Relaxed structures: CaZr0.5Sn0.5O3/CaZrO3 on SrTiO3(001)

Each layer is strained to the substrate's lattice, and an alloy is one ordered cell. In a superlattice, the layers' middles were held while the interfaces relaxed.

Bulk CaZr0.5Sn0.5O3, strained in its (001) plane, started from a⁻a⁻c⁻ tilts (CaZr0.5Sn0.5O3), relaxed in r2SCAN:
{"group": "P-1", "cell": {"a": 5.524, "b": 5.524, "c": 5.629, "alpha": 119.05, "beta": 119.23, "gamma": 90.0}, "sites": [["Ca", "2i", 0.2536, 0.7549, 0.5261], ["O", "2i", 0.1927, 0.3079, 0.5026], ["O", "2i", 0.2467, 0.7424, 0.1098], ["O", "2i", 0.3203, 0.1841, 0.9996], ["Sn", "1e", 0.5, 0.5, 0], ["Zr", "1a", 0, 0, 0]]}

A superlattice of the two layers (24 Ca, 72 O, 5 Sn and 19 Zr atoms), relaxed in r2SCAN:
120
Lattice="5.524 0 0 0 5.524 0 -0.0828 0 48.7314" pbc="T T T"
O 3.804 1.042 0.437
O 4.475 3.801 0.447
O 0.555 0.197 2.029
Ca 5.464 2.492 2.049
O 2.199 2.968 2.017
Ca 2.816 5.265 2.032
O 3.851 1.086 3.594
O 4.445 3.862 3.607
Sn 5.514 0.001 4.035
Zr 2.747 2.766 4.042
O 1.047 1.674 4.465
O 1.655 4.454 4.492
Ca 0.039 3.025 6.041
O 4.95 5.33 6.042
Ca 2.682 0.265 6.078
O 3.295 2.57 6.071
O 1.066 1.686 7.625
O 1.672 4.433 7.647
Zr 5.494 0 8.072
Sn 2.732 2.762 8.072
O 3.792 1.091 8.498
O 4.398 3.838 8.519
O 0.515 0.194 10.102
Ca 5.425 2.5 10.107
O 2.171 2.956 10.079
Ca 2.786 5.262 10.073
O 3.813 1.076 11.661
O 4.419 3.853 11.683
Sn 5.479 0 12.108
Zr 2.717 2.762 12.108
O 1.015 1.671 12.534
O 1.621 4.448 12.555
Ca 2.648 0.262 14.143
O 3.262 2.568 14.138
Ca 0.009 3.024 14.109
O 4.918 5.33 14.115
O 1.035 1.684 15.696
O 1.642 4.432 15.72
Sn 2.702 2.76 16.143
Zr 5.464 5.523 16.145
O 3.762 1.089 16.568
O 4.368 3.837 16.591
O 2.141 2.952 18.148
Ca 2.753 5.258 18.141
O 0.483 0.192 18.177
Ca 5.395 2.498 18.178
O 3.78 1.069 19.729
O 4.387 3.85 19.756
Zr 2.688 2.757 20.179
Sn 5.445 5.522 20.187
O 0.99 1.662 20.616
O 1.584 4.437 20.628
Ca 2.619 0.258 22.193
O 3.237 2.555 22.206
Ca -0.028 3.03 22.177
O 4.882 5.326 22.196
O 0.965 1.719 23.778
O 1.634 4.48 23.791
Zr 5.447 0.007 24.24
Zr 2.674 2.765 24.248
O 3.741 1.071 24.706
O 4.38 3.836 24.698
O 0.487 0.216 26.278
Ca 5.376 2.503 26.275
O 2.109 2.975 26.284
Ca 2.743 5.263 26.277
O 3.738 1.066 27.856
O 4.382 3.828 27.854
Zr 5.441 0.003 28.321
Zr 2.68 2.765 28.323
O 0.977 1.701 28.789
O 1.619 4.463 28.787
Ca 2.617 0.266 30.363
O 3.249 2.553 30.363
Ca -0.02 3.028 30.363
O 4.873 5.315 30.362
O 0.975 1.7 31.939
O 1.621 4.462 31.939
Zr 5.441 0 32.403
Zr 2.679 2.762 32.403
O 3.737 1.062 32.868
O 4.383 3.824 32.868
O 0.485 0.21 34.444
Ca 5.38 2.498 34.444
O 2.111 2.972 34.444
Ca 2.74 5.26 34.444
O 3.737 1.062 36.021
O 4.383 3.824 36.021
Zr 5.441 0 36.485
Zr 2.679 2.762 36.485
O 0.975 1.7 36.95
O 1.621 4.462 36.95
Ca 2.618 0.264 38.526
O 3.247 2.552 38.526
Ca -0.022 3.026 38.526
O 4.873 5.314 38.526
O 0.975 1.698 40.1
O 1.62 4.461 40.1
Zr 2.678 2.76 40.565
Zr 5.441 5.522 40.565
O 3.737 1.061 41.029
O 4.381 3.823 41.029
O 0.486 0.209 42.604
Ca 5.376 2.494 42.603
O 2.106 2.97 42.603
Ca 2.74 5.256 42.602
O 3.738 1.061 44.174
O 4.377 3.824 44.173
Zr 2.676 2.758 44.64
Zr 5.438 5.519 44.642
O 0.975 1.694 45.11
O 1.616 4.455 45.109
Ca 2.611 0.261 46.685
O 3.249 2.546 46.677
Ca -0.02 3.02 46.687
O 4.866 5.306 46.682
O 0.979 1.683 48.258
O 1.613 4.45 48.252
Zr 2.681 2.758 48.71
Zr 5.431 5.515 48.718
